Relaxed structures: Fm-3m Pt(110) on Pnnm OsSb2(110)

8 cells of Pt(110) on 3 of OsSb2(110), with [1-12] along [1-11]; the film is strained by +0.4% and −1.4% in the plane and +1.1% along its normal. The learned potential PET-MAD placed the film on the substrate, for up to three pairs of terminations. DFT then relaxed up to 6 Å on each side of the interface, with the rest of the substrate held and the rest of the film rigid, and the same atoms of each slab alone.

The interface (Os30Pt72Sb60), relaxed in r2SCAN+rVV10:
162
Lattice="3.2256 8.9629 0 -9.6767 0 0 0 0 48" pbc="T T F"
Sb -6.454 3.891 7.25
Sb -3.228 3.891 7.25
Sb -0.003 3.891 7.25
Sb -4.84 8.832 8.199
Sb -1.615 8.832 8.199
Sb 1.611 8.832 8.199
Os -8.068 2.426 8.885
Os -4.842 2.426 8.885
Os -1.617 2.426 8.885
Os -6.454 6.877 8.981
Os -3.228 6.877 8.981
Os -0.002 6.877 8.981
Sb -4.838 4.96 9.801
Sb -1.613 4.96 9.801
Sb 1.613 4.96 9.801
Sb -6.451 1.857 10.937
Sb -3.226 1.857 10.937
Sb 0 1.857 10.937
Sb -6.452 7.958 11.349
Sb -3.227 7.958 11.349
Sb -0.001 7.958 11.349
Sb -4.838 4.855 12.621
Sb -1.613 4.855 12.621
Sb 1.613 4.855 12.621
Os -6.451 2.887 13.409
Os -3.226 2.887 13.409
Os 0 2.887 13.409
Os -4.838 7.368 13.409
Os -1.613 7.368 13.409
Os 1.613 7.368 13.409
Sb -8.064 0.919 14.198
Sb -4.838 0.919 14.198
Sb -1.613 0.919 14.198
Sb -6.451 6.819 15.457
Sb -3.226 6.819 15.457
Sb 0 6.819 15.457
Sb -6.451 3.968 15.812
Sb -3.226 3.968 15.812
Sb 0 3.968 15.812
Sb -8.064 0.905 17.07
Sb -4.838 0.905 17.07
Sb -1.613 0.905 17.07
Os -8.064 3.418 17.859
Os -4.838 3.418 17.859
Os -1.613 3.418 17.859
Os -6.451 7.9 17.859
Os -3.226 7.9 17.859
Os 0 7.9 17.859
Sb -4.838 5.932 18.648
Sb -1.613 5.932 18.648
Sb 1.613 5.932 18.648
Sb -6.451 2.869 19.907
Sb -3.226 2.869 19.907
Sb 0 2.869 19.907
Sb -6.451 0.018 20.262
Sb -3.226 0.018 20.262
Sb 0 0.018 20.262
Sb -4.838 5.918 21.52
Sb -1.613 5.918 21.52
Sb 1.613 5.918 21.52
Os -6.451 3.95 22.309
Os -3.226 3.95 22.309
Os 0 3.95 22.309
Os -4.838 8.431 22.309
Os -1.613 8.431 22.309
Os 1.613 8.431 22.309
Sb -8.064 1.982 23.098
Sb -4.838 1.982 23.098
Sb -1.613 1.982 23.098
Sb -6.443 7.806 24.353
Sb -3.247 7.892 24.39
Sb 0.006 7.889 24.391
Sb -6.456 4.953 24.767
Sb -3.267 5.011 24.787
Sb 0.02 5.019 24.755
Sb -8.227 1.9 25.818
Sb -4.773 1.887 25.901
Sb -1.585 1.977 25.972
Os -6.453 8.872 26.687
Os -3.183 -0.001 26.795
Os -6.51 0.113 26.763
Os -8.067 4.381 26.822
Os -4.877 4.368 26.811
Os -1.612 4.554 26.755
Sb 1.596 6.926 27.508
Sb -1.677 7.091 27.539
Sb -5.01 6.869 27.704
Sb -6.7 2.404 28.213
Sb -3.044 3.39 28.585
Pt -1.158 1.381 28.676
Sb 0.231 3.81 29.031
Pt -6.678 5.79 29.535
Pt -3.481 7.921 29.474
Pt -3.729 1.054 29.555
Pt -1.819 5.542 29.631
Pt -8.375 1.131 29.721
Pt 1.28 7.96 29.837
Pt -5.238 3.554 29.858
Pt 0.529 5.659 31.047
Pt -1.154 7.861 31.034
Pt -5.998 1.153 31.08
Pt -7.651 3.421 31.087
Pt -4.292 5.731 31.085
Pt -5.921 7.896 31.099
Pt -2.721 3.405 31.207
Pt -1.106 1.201 31.267
Pt -3.583 1.134 32.476
Pt -0.3 3.438 32.519
Pt -6.763 5.642 32.476
Pt -1.914 5.652 32.5
Pt -3.515 7.908 32.471
Pt -8.367 1.16 32.554
Pt -5.175 3.415 32.563
Pt 1.286 7.86 32.571
Pt -5.962 1.163 33.919
Pt -1.132 1.172 33.936
Pt -7.577 3.415 33.917
Pt -2.74 3.401 33.929
Pt 0.484 5.643 33.906
Pt -4.346 5.66 33.899
Pt -5.957 7.877 33.905
Pt -1.141 7.88 33.903
Pt -8.39 1.17 35.327
Pt -3.552 1.17 35.327
Pt -5.165 3.411 35.327
Pt -0.326 3.411 35.327
Pt -6.777 5.652 35.327
Pt -1.939 5.652 35.327
Pt -3.552 7.892 35.327
Pt 1.287 7.892 35.327
Pt -5.971 1.17 36.703
Pt -1.133 1.17 36.703
Pt -7.584 3.411 36.703
Pt -2.746 3.411 36.703
Pt -4.358 5.652 36.703
Pt 0.48 5.652 36.703
Pt -5.971 7.893 36.703
Pt -1.133 7.893 36.703
Pt -8.389 1.172 38.103
Pt -3.551 1.172 38.103
Pt -5.163 3.412 38.103
Pt -0.325 3.412 38.103
Pt -6.776 5.653 38.103
Pt -1.938 5.653 38.103
Pt -3.551 7.894 38.103
Pt 1.288 7.894 38.103
Pt -5.966 1.174 39.601
Pt -1.128 1.174 39.601
Pt -7.579 3.414 39.601
Pt -2.741 3.414 39.601
Pt -4.353 5.655 39.601
Pt 0.485 5.655 39.601
Pt -5.966 7.896 39.601
Pt -1.128 7.896 39.601
Pt -8.385 1.175 40.801
Pt -3.546 1.175 40.801
Pt -5.159 3.416 40.801
Pt -0.321 3.416 40.801
Pt -6.772 5.656 40.801
Pt -1.933 5.656 40.801
Pt -3.546 7.897 40.801
Pt 1.292 7.897 40.801

The strained slab of Fm-3m Pt(110) alone (Pt72), relaxed in r2SCAN+rVV10:
72
Lattice="3.2256 8.9629 0 -9.6767 0 0 0 0 24" pbc="T T F"
Pt -8.369 1.092 6.571
Pt -3.53 1.092 6.571
Pt -5.143 3.333 6.571
Pt -0.305 3.333 6.571
Pt -6.756 5.574 6.571
Pt -1.917 5.574 6.571
Pt -3.53 7.815 6.571
Pt 1.308 7.815 6.571
Pt -5.949 1.092 7.735
Pt -1.111 1.092 7.735
Pt -7.562 3.333 7.735
Pt -2.724 3.333 7.735
Pt -4.337 5.574 7.735
Pt 0.502 5.574 7.735
Pt -5.949 7.814 7.735
Pt -1.111 7.814 7.735
Pt -8.369 1.092 9.266
Pt -3.531 1.092 9.266
Pt -5.144 3.333 9.266
Pt -0.305 3.333 9.266
Pt -6.756 5.573 9.266
Pt -1.918 5.573 9.266
Pt -3.531 7.814 9.266
Pt 1.308 7.814 9.266
Pt -5.95 1.092 10.593
Pt -1.112 1.092 10.593
Pt -7.563 3.333 10.593
Pt -2.725 3.333 10.593
Pt -4.338 5.573 10.593
Pt 0.501 5.573 10.593
Pt -5.95 7.814 10.593
Pt -1.112 7.814 10.593
Pt -8.37 1.092 12.008
Pt -3.531 1.092 12.008
Pt -5.144 3.332 12.008
Pt -0.306 3.332 12.008
Pt -6.757 5.573 12.008
Pt -1.919 5.573 12.008
Pt -3.531 7.814 12.008
Pt 1.307 7.814 12.008
Pt -5.951 1.092 13.384
Pt -1.112 1.092 13.384
Pt -7.563 3.333 13.384
Pt -2.725 3.333 13.384
Pt -4.338 5.573 13.384
Pt 0.501 5.573 13.384
Pt -5.951 7.814 13.384
Pt -1.112 7.814 13.384
Pt -8.369 1.093 14.784
Pt -3.53 1.093 14.784
Pt -5.143 3.334 14.784
Pt -0.305 3.334 14.784
Pt -6.756 5.575 14.784
Pt -1.917 5.575 14.784
Pt -3.53 7.815 14.784
Pt 1.308 7.815 14.784
Pt -5.946 1.095 16.283
Pt -1.107 1.095 16.283
Pt -7.558 3.336 16.283
Pt -2.72 3.336 16.283
Pt -4.333 5.577 16.283
Pt 0.506 5.577 16.283
Pt -5.946 7.817 16.283
Pt -1.107 7.817 16.283
Pt -8.364 1.096 17.483
Pt -3.526 1.096 17.483
Pt -5.138 3.337 17.483
Pt -0.3 3.337 17.483
Pt -6.751 5.578 17.483
Pt -1.913 5.578 17.483
Pt -3.526 7.819 17.483
Pt 1.313 7.819 17.483
